Relaxed crystal structures

In8Ge7O24(CO4) (Cm), no spin, relaxed in r2SCAN:
{"group": "Cm", "cell": {"a": 12.791, "b": 8.776, "c": 13.226, "beta": 132.13}, "sites": [["In", "4b", 0.008, 0.2994, 0.005], ["In", "4b", -0.0128, 0.3069, 0.4816], ["In", "4b", 0.5122, 0.3158, 0.2507], ["In", "4b", 0.5054, 0.304, 0.7489], ["C", "2a", 0.2041, 0, 0.2044], ["Ge", "2a", 0.3008, 0, 0.0392], ["O", "2a", 0.2243, 0, 0.1135], ["O", "2a", 0.3294, 0, 0.3413], ["O", "2a", 0.1398, 0, 0.8683], ["O", "4b", 0.1232, 0.1342, 0.176], ["O", "4b", 0.4035, 0.1661, 0.0868], ["Ge", "2a", 0.2143, 0, 0.7242], ["Ge", "2a", 0.3018, 0, 0.5373], ["O", "2a", 0.3104, 0, 0.6735], ["O", "2a", 0.3669, 0, 0.8989], ["O", "2a", 0.1281, 0, 0.3854], ["O", "4b", 0.107, 0.1635, 0.6642], ["O", "4b", 0.3921, 0.1686, 0.5662], ["Ge", "2a", 0.7075, 0, 0.4712], ["Ge", "2a", 0.7996, 0, 0.2826], ["O", "2a", 0.7917, 0, 0.4082], ["O", "2a", 0.8639, 0, 0.6455], ["O", "2a", 0.6334, 0, 0.1198], ["O", "4b", 0.609, 0.1675, 0.4171], ["O", "4b", 0.8885, 0.1683, 0.3115], ["Ge", "2a", 0.7046, 0, 0.96], ["Ge", "2a", 0.7903, 0, 0.7656], ["O", "2a", 0.7074, 0, 0.8309], ["O", "2a", 0.8714, 0, 0.1224], ["O", "2a", 0.6261, 0, 0.592], ["O", "4b", 0.6129, 0.1694, 0.9274], ["O", "4b", 0.8907, 0.1685, 0.8244]]}

In8Ge7O24(CO4) (Cm), relaxed in revTPSS:
{"group": "Im", "cell": {"a": 6.55, "b": 8.888, "c": 19.467, "beta": 100.94}, "sites": [["In", "4b", 0.003, 0.2886, 0.0015], ["In", "4b", 0.5004, 0.1895, 0.0022], ["In", "4b", 0.0017, 0.3084, 0.2486], ["In", "4b", 0.4982, 0.184, 0.2408], ["C", "2a", 0.2376, 0, 0.1031], ["Ge", "2a", 0.8003, 0, 0.1417], ["Ge", "2a", 0.2537, 0, 0.5972], ["Ge", "2a", 0.7749, 0, 0.6423], ["Ge", "2a", 0.2248, 0, 0.353], ["Ge", "2a", 0.74, 0, 0.4015], ["Ge", "2a", 0.2206, 0, 0.8512], ["Ge", "2a", 0.7478, 0, 0.8994], ["O", "2a", 0.0733, 0, 0.1389], ["O", "2a", 0.9783, 0, 0.5959], ["O", "2a", 0.0146, 0, 0.3968], ["O", "2a", 0.0237, 0, 0.9006], ["O", "2a", 0.4181, 0, 0.158], ["O", "2a", 0.6665, 0, 0.0544], ["O", "2a", 0.3841, 0, 0.6852], ["O", "2a", 0.5648, 0, 0.5682], ["O", "2a", 0.4412, 0, 0.4255], ["O", "2a", 0.6205, 0, 0.3101], ["O", "2a", 0.4338, 0, 0.9249], ["O", "2a", 0.6213, 0, 0.8105], ["O", "4b", 0.2408, 0.1314, 0.0611], ["O", "4b", 0.7724, 0.1637, 0.1917], ["O", "4b", 0.7529, 0.3205, 0.0562], ["O", "4b", 0.2664, 0.3347, 0.1922], ["O", "4b", 0.2369, 0.1595, 0.2984], ["O", "4b", 0.7567, 0.1746, 0.451], ["O", "4b", 0.7274, 0.3338, 0.3005], ["O", "4b", 0.2459, 0.3184, 0.4389]]}

In8Ge7O24(CO4) (P1), relaxed in revTPSS:
{"group": "P1", "cell": {"a": 5.505, "b": 11.046, "c": 9.802, "alpha": 97.04, "beta": 96.82, "gamma": 106.7}, "sites": [["In", "1a", 0.703, 0.15, 0.008], ["In", "1a", 0.2773, 0.8557, 0.004], ["In", "1a", 0.6654, 0.6477, 0.9858], ["In", "1a", 0.2979, 0.3384, -0.0136], ["In", "1a", 0.6481, 0.148, 0.4744], ["In", "1a", 0.3075, 0.8411, 0.4885], ["In", "1a", 0.6798, 0.6477, 0.4857], ["In", "1a", 0.2679, 0.3354, 0.4783], ["C", "1a", 0.2026, 0.1092, 0.1867], ["Ge", "1a", 0.7795, 0.8895, 0.2773], ["O", "1a", -0.0204, 0.006, 0.1894], ["O", "1a", 0.3348, 0.177, 0.3172], ["O", "1a", 0.5776, 0.7982, 0.1205], ["O", "1a", 0.1045, 0.1913, 0.1089], ["O", "1a", 0.3663, 0.0548, 0.1134], ["O", "1a", 0.5981, 0.9638, 0.3776], ["O", "1a", 0.939, 0.8029, 0.3759], ["Ge", "1a", 0.2195, 0.6169, 0.199], ["Ge", "1a", 0.7453, 0.3856, 0.2818], ["O", "1a", 0.0055, 0.5261, 0.2962], ["O", "1a", 0.4314, 0.7122, 0.3496], ["O", "1a", 0.6398, 0.3198, 0.1052], ["O", "1a", 0.0498, 0.7005, 0.101], ["O", "1a", 0.3754, 0.53, 0.0949], ["O", "1a", 0.5391, 0.4525, 0.3696], ["O", "1a", 0.8856, 0.2854, 0.3702], ["Ge", "1a", 0.1985, 0.1092, 0.6941], ["Ge", "1a", 0.7282, 0.8759, 0.797], ["O", "1a", -0.0056, 0.0137, 0.7896], ["O", "1a", 0.4282, 0.2127, 0.8373], ["O", "1a", 0.6065, 0.8053, 0.6203], ["O", "1a", 0.0391, 0.1922, 0.5879], ["O", "1a", 0.3693, 0.0304, 0.5893], ["O", "1a", 0.5567, 0.9643, 0.8934], ["O", "1a", 0.9084, 0.7889, 0.8836], ["Ge", "1a", 0.2089, 0.6062, 0.6959], ["Ge", "1a", 0.7286, 0.3612, 0.7866], ["O", "1a", 0.0075, 0.4897, 0.7712], ["O", "1a", 0.4056, 0.7157, 0.8453], ["O", "1a", 0.5851, 0.3008, 0.6063], ["O", "1a", 0.0555, 0.694, 0.5928], ["O", "1a", 0.3843, 0.5306, 0.5915], ["O", "1a", 0.5674, 0.4594, 0.8758], ["O", "1a", 0.916, 0.2787, 0.8823]]}

In7GaGe7O24(CO4) (P1), relaxed in r2SCAN:
{"group": "P1", "cell": {"a": 6.603, "b": 9.986, "c": 9.715, "alpha": 60.91, "beta": 103.39, "gamma": 95.53}, "sites": [["In", "1a", 0.003, 0.2932, 0.8614], ["In", "1a", 0.0007, 0.7082, 0.1603], ["Ga", "1a", 0.5291, 0.1961, 0.8823], ["In", "1a", 0.4914, 0.8235, 0.0868], ["In", "1a", -0.008, 0.3175, 0.3291], ["In", "1a", -0.0146, 0.6929, 0.638], ["In", "1a", 0.4874, 0.1889, 0.3773], ["In", "1a", 0.479, 0.8129, 0.5676], ["C", "1a", 0.204, 0.9901, 0.2074], ["Ge", "1a", 0.7828, 0.0026, 0.2751], ["Ge", "1a", 0.216, 0.0076, 0.6923], ["Ge", "1a", 0.7475, 0.0041, 0.7849], ["Ge", "1a", 0.716, 0.5093, 0.9407], ["Ge", "1a", 0.718, 0.4916, 0.4543], ["Ge", "1a", 0.2501, 0.5186, 0.0358], ["Ge", "1a", 0.2572, 0.4824, 0.5641], ["O", "1a", 0.0263, 0.9402, 0.2789], ["O", "1a", 0.369, -0.0006, 0.3258], ["O", "1a", 0.6135, 0.0274, 0.0958], ["O", "1a", 0.0073, 0.0209, 0.7643], ["O", "1a", 0.4235, 0.0139, 0.8411], ["O", "1a", 0.5996, 0.0003, 0.6111], ["O", "1a", 0.1823, 0.1228, 0.0703], ["O", "1a", 0.2443, 0.8622, 0.1881], ["O", "1a", 0.7656, 0.1654, 0.2948], ["O", "1a", 0.7412, 0.8373, 0.4507], ["O", "1a", 0.2313, 0.1693, 0.5086], ["O", "1a", 0.2204, 0.8417, 0.6749], ["O", "1a", 0.7428, 0.1808, 0.7884], ["O", "1a", 0.7545, 0.8379, 0.9713], ["O", "1a", 0.5013, 0.5327, 0.0008], ["O", "1a", 0.518, 0.4849, 0.5449], ["O", "1a", 0.9148, 0.5139, 0.095], ["O", "1a", 0.9343, 0.4819, 0.6074], ["O", "1a", 0.0907, 0.5009, 0.8743], ["O", "1a", 0.1135, 0.4995, 0.3794], ["O", "1a", 0.72, 0.3366, 0.9315], ["O", "1a", 0.7252, 0.6644, 0.2746], ["O", "1a", 0.7252, 0.6691, 0.7529], ["O", "1a", 0.7232, 0.3363, 0.4188], ["O", "1a", 0.2544, 0.3442, 0.2124], ["O", "1a", 0.2516, 0.6563, 0.5661], ["O", "1a", 0.2435, 0.6869, 0.0523], ["O", "1a", 0.2805, 0.3132, 0.7593]]}

In8Ge6O20(BO4)(PO4) (P1), relaxed in r2SCAN:
{"group": "P1", "cell": {"a": 6.683, "b": 9.969, "c": 9.633, "alpha": 61.27, "beta": 102.69, "gamma": 96.45}, "sites": [["In", "1a", 0.003, 0.2932, 0.8614], ["In", "1a", 0, 0.7218, 0.1615], ["In", "1a", 0.4955, 0.1962, 0.9106], ["In", "1a", 0.5014, 0.8196, 0.0883], ["In", "1a", 0.997, 0.3258, 0.3338], ["In", "1a", 0.9955, 0.7, 0.6458], ["In", "1a", 0.4955, 0.1932, 0.374], ["In", "1a", 0.492, 0.8227, 0.5635], ["B", "1a", 0.2291, -0.0005, 0.1967], ["Ge", "1a", 0.8076, 0.0032, 0.2825], ["Ge", "1a", 0.2245, 0.0193, 0.6844], ["Ge", "1a", 0.756, 0.0144, 0.7808], ["Ge", "1a", 0.7377, 0.5158, 0.9466], ["Ge", "1a", 0.7245, 0.5001, 0.4582], ["P", "1a", 0.2847, 0.5114, 0.0322], ["Ge", "1a", 0.2635, 0.4993, 0.5546], ["O", "1a", 0.0317, -0.0378, 0.2488], ["O", "1a", 0.3899, 0.0076, 0.3263], ["O", "1a", 0.6331, 0.0096, 0.1173], ["O", "1a", -0.0009, 1.0468, 0.7286], ["O", "1a", 0.4122, 0.0087, 0.848], ["O", "1a", 0.593, 0.0084, 0.6137], ["O", "1a", 0.2319, 0.1429, 0.0432], ["O", "1a", 0.2577, 0.857, 0.1762], ["O", "1a", 0.7833, 0.1701, 0.2973], ["O", "1a", 0.7649, 0.8436, 0.4628], ["O", "1a", 0.2438, 0.1828, 0.4973], ["O", "1a", 0.2257, 0.8518, 0.6701], ["O", "1a", 0.7427, 0.1825, 0.795], ["O", "1a", 0.762, 0.8427, 0.9638], ["O", "1a", 0.4806, 0.4974, -0.018], ["O", "1a", 0.5187, 0.5048, 0.5366], ["O", "1a", 0.8903, 0.5257, 0.1121], ["O", "1a", 0.925, 0.4962, 0.6145], ["O", "1a", 0.1068, 0.5097, 0.8996], ["O", "1a", 0.1129, 0.5123, 0.376], ["O", "1a", 0.7497, 0.3432, 0.9426], ["O", "1a", 0.7332, 0.6709, 0.2765], ["O", "1a", 0.7352, 0.677, 0.7603], ["O", "1a", 0.7233, 0.3438, 0.4212], ["O", "1a", 0.269, 0.3674, 0.1936], ["O", "1a", 0.2567, 0.6678, 0.5663], ["O", "1a", 0.2846, 0.657, 0.0476], ["O", "1a", 0.2557, 0.3315, 0.7365]]}

In8Ge6O20(BO4)(PO4) (P1), relaxed in r2SCAN:
{"group": "P1", "cell": {"a": 6.561, "b": 10.082, "c": 9.781, "alpha": 60.82, "beta": 100.65, "gamma": 95.34}, "sites": [["In", "1a", 0.003, 0.2992, 0.8564], ["In", "1a", -0.0045, 0.6989, 0.156], ["In", "1a", 0.5006, 0.1891, 0.9037], ["In", "1a", 0.4982, 0.8184, 0.0863], ["In", "1a", 1.0226, 0.3163, 0.3379], ["In", "1a", 1.0214, 0.7008, 0.6432], ["In", "1a", 0.5298, 0.1931, 0.3849], ["In", "1a", 0.5193, 0.8175, 0.5746], ["B", "1a", 0.1589, -0.0056, 0.1548], ["Ge", "1a", 0.7651, 0.0012, 0.288], ["Ge", "1a", 0.2619, 0.0104, 0.6819], ["Ge", "1a", 0.7862, 0.0058, 0.7828], ["Ge", "1a", 0.7516, 0.5116, 0.9463], ["Ge", "1a", 0.7374, 0.4957, 0.46], ["P", "1a", 0.2916, 0.5131, 0.0311], ["Ge", "1a", 0.2674, 0.4947, 0.5535], ["O", "1a", 0.0277, -0.0191, 0.2525], ["O", "1a", 0.4865, 0.0077, 0.3444], ["O", "1a", 0.6385, 0.004, 0.1109], ["O", "1a", 0.9962, 0.0219, 0.6908], ["O", "1a", 0.3909, 0.0037, 0.8584], ["O", "1a", 0.5848, 0.0047, 0.6368], ["O", "1a", 0.2153, 0.1337, 0.0343], ["O", "1a", 0.2213, 0.8586, 0.1606], ["O", "1a", 0.8049, 0.1783, 0.2889], ["O", "1a", 0.7848, 0.8239, 0.4659], ["O", "1a", 0.2697, 0.1809, 0.4989], ["O", "1a", 0.2595, 0.8378, 0.6785], ["O", "1a", 0.7674, 0.1688, 0.8017], ["O", "1a", 0.7709, 0.8377, 0.964], ["O", "1a", 0.488, 0.5263, 0.9628], ["O", "1a", 0.5282, 0.4677, 0.5538], ["O", "1a", 0.8906, 0.5087, 0.1173], ["O", "1a", 0.9411, 0.4998, 0.6067], ["O", "1a", 0.1134, 0.5042, 0.9065], ["O", "1a", 0.1305, 0.5073, 0.3746], ["O", "1a", 0.7424, 0.3438, 0.9326], ["O", "1a", 0.7234, 0.6611, 0.2727], ["O", "1a", 0.7635, 0.6752, 0.7655], ["O", "1a", 0.7559, 0.3367, 0.4339], ["O", "1a", 0.2959, 0.3678, 0.1919], ["O", "1a", 0.2818, 0.6657, 0.5595], ["O", "1a", 0.2734, 0.6555, 0.0494], ["O", "1a", 0.2595, 0.3293, 0.7389]]}
